Computed properties of Cs2LiCrH6 (P-3m1)

This crystal was modelled from Rb2LiCrH6 (P-3m1; itself a constructed crystal) by replacing Rb by Cs.

We optimised the atoms and lattice with plane-wave PBEsol in VASP, keeping the symmetry. We then ran the hybrid HSE06 (VASP) on the result. For comparison we relaxed it with the machine-learned potential MACE-MPA-0.

Computing times, on virtual CPUs of a shared Intel Xeon server
Method | k-points | One run
PBEsol (VASP) | 5×5×6 | not given
mTASK (VASP) | 5×5×6 | not given
MS2 (GPAW) | 5×5×6 | 1.8 min on 6 CPUs
CAM-B3LYP (VASP) | 3×3×3 | not given
HSE06 (VASP) | 3×3×3 | not given
MACE-MPA-0 | n/a | under 1 s on 1 CPU
PBEsol+DMFT (w2dynamics) | 8×6×6 | not given
One run is the wall time to compute the 10-atom cell from scratch, at fixed geometry with those k-points, plus any analysis of its bands, orbitals and charges, which differs between methods. DMFT's k-points and times are for primitive cells, which can have fewer atoms, and one run covers its bands and all the iterations of its loop.

Bulk Cs2LiCrH6 was computed with parallel spins. At its relaxed geometry under PBEsol, the lower of two antiparallel starts ends within 15 meV per magnetic atom, so the true order is left open.

data_Cs2LiCrH6
_symmetry_space_group_name_H-M 'P-3m1'
_symmetry_Int_Tables_number 164
_cell_length_a 6.146
_cell_length_b 6.146
_cell_length_c 4.976
_cell_angle_alpha 90
_cell_angle_beta 90
_cell_angle_gamma 120
loop_
_atom_site_label
_atom_site_fract_x
_atom_site_fract_y
_atom_site_fract_z
H1 0.2576 0.1288 0.2859
Li1 0 0 0
Cr1 0 0 0.5
Cs1 0.3333 0.6667 0.2377

Property | Method and value
Band gap (eV) | PBEsol gives 2.23, HSE06 gives 4.82
Formation energy (eV/atom) | PBEsol gives −0.244, MACE-MPA-0 gives −0.256
Spin moment per atom (μB) | PBEsol gives 0.30, HSE06 gives 0.30
Volume per atom (Å³) | PBEsol gives 16.28, MACE-MPA-0 gives 17.00

In PBEsol the valence edge is mainly Cr d; the conduction edge is mainly Cr d. CAM-B3LYP typically makes a semiconductor's gap 2.5 eV too wide. The hybrid CAM-B3LYP in the program VASP disagrees on the band gap, giving 8.07 eV. Dynamical mean-field theory (PBEsol+DMFT in w2dynamics; U = 4.5 eV and J = 0.7 eV on Cr d) describes the paramagnet at 600 K. Such results depend on U and J, and a gap is typically 0.6 eV off. The paramagnet is an insulator, whose states are 45% Cr d just below the gap and 54% just above. It has a gap of about 3.2 eV and unscreened d moments of up to 3.3 μB.

At 0 K, PBEsol finds no imaginary vibration at the zone centre.